Relaxed point defects in HfTaN3 (Pnma)

Each is one defect in a periodic cell, named by the atoms that it adds and removes. Nearby atoms may have rearranged, and its site needn't be the most stable one. Unless it was free, the lattice is the bulk crystal's, which may come from another functional.

Sn in place of one Hf atom (Hf23N72SnTa24), loosely relaxed in r2SCAN:
120
Lattice="5.7125 -9.2228 0 5.7125 9.2228 0 0 0 12.0294" pbc="T T T"
Ta 4.261 -3.842 0.591
Ta 4.27 -0.771 0.591
Ta 9.95 -0.772 0.569
Ta 4.269 2.307 0.591
Ta 9.95 2.306 0.573
Ta 4.261 5.377 0.591
N 6.429 -6.907 0.721
N 0.715 -0.779 0.719
N 6.446 -3.85 0.764
N 6.449 -0.771 0.763
N 6.448 2.306 0.764
N 6.446 5.385 0.764
N 3.028 -2.301 1.231
N 8.731 -2.317 1.218
N 3.063 0.767 1.19
N 8.732 0.768 1.214
N 3.029 3.834 1.233
N 8.732 3.851 1.218
Sn 0.957 0.766 2.357
Hf 6.613 -5.39 2.456
Hf 6.617 -2.309 2.451
Hf 6.619 0.767 2.456
Hf 6.618 3.843 2.451
Hf 6.61 6.926 2.454
N 4.869 -6.895 2.58
N 4.895 -3.845 2.6
N 4.901 -0.769 2.602
N 10.581 -0.792 2.578
N 4.899 2.303 2.603
N 4.896 5.377 2.601
N 7.748 -3.858 3.414
N 7.756 -0.772 3.414
N 2.034 -0.734 3.439
N 2.034 2.266 3.439
N 7.757 2.306 3.414
N 7.747 5.393 3.412
Hf 3.751 -5.377 3.571
Hf 3.759 -2.303 3.559
Hf 9.466 -2.31 3.57
Hf 3.757 0.766 3.59
Hf 9.503 0.767 3.554
Hf 3.758 3.838 3.561
N 5.888 -5.385 4.791
N 5.89 -2.31 4.786
N 5.886 0.767 4.79
N 5.891 3.843 4.785
N 5.887 6.918 4.791
N 5.845 -8.456 4.872
N 3.594 -3.84 5.247
N 9.308 -0.778 5.247
N 9.309 2.313 5.247
N 3.594 5.378 5.247
N 3.593 -0.776 5.258
N 3.594 2.311 5.257
Ta 7.102 -6.924 5.45
Ta 7.11 -3.846 5.421
Ta 7.119 -0.773 5.418
Ta 7.119 2.307 5.417
Ta 7.109 5.381 5.419
Ta 1.39 -0.763 5.452
Ta 4.315 -5.38 6.609
Ta 4.313 -2.306 6.607
Ta 4.324 0.766 6.617
Ta 10.038 0.767 6.59
Ta 4.312 3.841 6.607
Ta 4.316 6.915 6.61
N 7.831 -5.378 6.787
N 2.118 -2.312 6.786
N 7.833 -2.308 6.781
N 2.122 0.766 6.79
N 7.84 0.767 6.772
N 7.832 3.842 6.78
N 5.541 -3.842 7.241
N 5.545 -0.77 7.242
N 5.543 2.305 7.24
N 5.541 5.377 7.24
N 5.542 -6.908 7.251
N 5.543 8.444 7.252
Hf 7.673 -3.841 8.463
Hf 1.971 -0.776 8.474
Hf 7.677 -0.768 8.462
Hf 1.969 2.31 8.473
Hf 7.675 2.303 8.462
Hf 7.673 5.375 8.463
N 3.673 -5.379 8.615
N 3.678 -2.305 8.614
N 9.385 -2.308 8.615
N 3.683 0.768 8.615
N 9.391 0.769 8.613
N 3.677 3.84 8.614
N 6.534 -5.377 9.429
N 6.535 -2.303 9.431
N 0.828 0.767 9.422
N 6.542 0.767 9.425
N 6.535 3.84 9.431
N 6.533 6.914 9.429
Hf 4.813 -6.917 9.567
Hf 4.814 -3.842 9.576
Hf 4.821 -0.769 9.578
Hf 10.524 -0.771 9.566
Hf 4.822 2.304 9.578
Hf 4.813 5.376 9.576
N 2.686 -3.845 10.798
N 8.4 -3.844 10.798
N 2.689 -0.771 10.792
N 8.401 -0.772 10.808
N 2.691 2.308 10.791
N 8.402 2.308 10.806
N 4.978 -5.375 11.261
N 4.981 -2.31 11.264
N 4.994 0.767 11.257
N 10.688 0.767 11.255
N 4.981 3.844 11.264
N 4.977 6.909 11.261
Ta 7.168 -5.38 11.426
Ta 1.457 -2.309 11.425
Ta 7.166 -2.312 11.441
Ta 1.45 0.769 11.402
Ta 7.169 0.768 11.44
Ta 7.166 3.844 11.44

Sn in place of one Hf atom (Hf23N72SnTa24, charge +2), loosely relaxed in r2SCAN:
120
Lattice="5.7125 -9.2228 0 5.7125 9.2228 0 0 0 12.0294" pbc="T T T"
Ta 4.271 -3.849 0.605
Ta 4.292 -0.786 0.58
Ta 9.959 -0.77 0.576
Ta 4.299 2.307 0.584
Ta 9.978 2.303 0.604
Ta 4.282 5.389 0.573
N 0.731 -0.796 0.713
N 6.469 -0.76 0.748
N 6.47 2.306 0.746
N 6.469 5.368 0.743
N 6.488 -6.924 0.808
N 6.463 -3.853 0.783
N 3.041 -2.321 1.244
N 8.738 -2.298 1.217
N 3.093 0.755 1.229
N 8.746 0.782 1.227
N 8.751 3.834 1.238
N 3.057 3.854 1.248
Hf 6.637 -2.296 2.442
Sn 0.959 0.729 2.354
Hf 6.652 0.776 2.426
Hf 6.656 3.842 2.418
Hf 6.63 6.919 2.437
Hf 6.626 -5.342 2.471
N 4.916 -6.897 2.624
N 4.922 -3.863 2.614
N 4.935 -0.822 2.58
N 10.601 -0.765 2.581
N 4.927 2.312 2.589
N 4.936 5.444 2.573
N 7.764 -3.835 3.421
N 7.766 -0.756 3.421
N 2.036 -0.719 3.442
N 7.754 2.308 3.429
N 7.759 5.389 3.42
Hf 3.798 0.699 3.486
Hf 3.809 3.922 3.482
Hf 3.761 -5.386 3.59
Hf 3.782 -2.335 3.568
Hf 9.484 -2.272 3.57
Hf 9.505 0.776 3.567
N 2.23 2.345 3.615
N 5.86 -5.357 4.793
N 5.891 -2.313 4.797
N 5.82 0.757 4.778
N 5.829 3.858 4.774
N 5.89 6.931 4.802
N 5.827 -8.47 4.873
N 3.156 2.301 4.851
N 3.597 -0.822 5.244
N 3.602 5.416 5.241
N 3.586 -3.861 5.265
N 9.301 -0.757 5.262
N 9.287 2.311 5.274
Ta 7.138 -3.838 5.433
Ta 7.098 -0.768 5.404
Ta 7.073 2.308 5.422
Ta 7.092 5.383 5.406
Ta 1.418 -0.768 5.461
Ta 6.887 -6.92 5.56
Ta 4.275 -5.376 6.619
Ta 4.294 -2.354 6.617
Ta 10.005 -2.267 6.614
Ta 4.325 0.659 6.601
Ta 9.992 0.763 6.603
Ta 4.318 3.938 6.604
N 7.854 -5.364 6.793
N 2.101 -2.334 6.787
N 7.815 -2.285 6.779
N 2.147 0.755 6.797
N 7.792 0.775 6.776
N 7.786 3.834 6.783
N 5.401 2.302 7.047
N 5.557 -6.907 7.246
N 5.534 -3.853 7.255
N 5.504 -0.776 7.265
N 5.499 5.377 7.265
N 5.535 8.454 7.261
Hf 7.668 -3.844 8.484
Hf 1.968 -0.779 8.487
Hf 7.667 -0.768 8.471
Hf 2.01 2.308 8.48
Hf 7.708 2.301 8.482
Hf 7.668 5.37 8.472
N 3.675 -5.393 8.614
N 3.669 -2.318 8.62
N 9.376 -2.303 8.616
N 3.689 0.759 8.628
N 9.393 0.78 8.611
N 3.683 3.841 8.628
N 6.548 -5.386 9.445
N 6.531 -2.297 9.436
N 0.84 0.77 9.431
N 6.53 0.787 9.406
N 6.526 3.816 9.41
N 6.531 6.902 9.433
Hf 4.844 -6.918 9.59
Hf 4.813 -3.85 9.588
Hf 4.81 -0.776 9.585
Hf 10.521 -0.772 9.569
Hf 4.816 2.299 9.589
Hf 4.805 5.375 9.579
N 2.7 -3.863 10.788
N 8.399 -3.842 10.806
N 2.696 -0.781 10.801
N 8.407 -0.761 10.794
N 2.706 2.301 10.816
N 8.418 2.305 10.788
N 5.005 -5.403 11.289
N 4.987 -2.329 11.275
N 4.995 0.761 11.26
N 10.709 0.783 11.274
N 4.985 3.844 11.262
N 4.976 6.914 11.26
Ta 7.201 -5.381 11.444
Ta 1.457 -2.325 11.427
Ta 7.173 -2.305 11.446
Ta 1.472 0.754 11.403
Ta 7.181 0.773 11.419
Ta 7.182 3.833 11.413
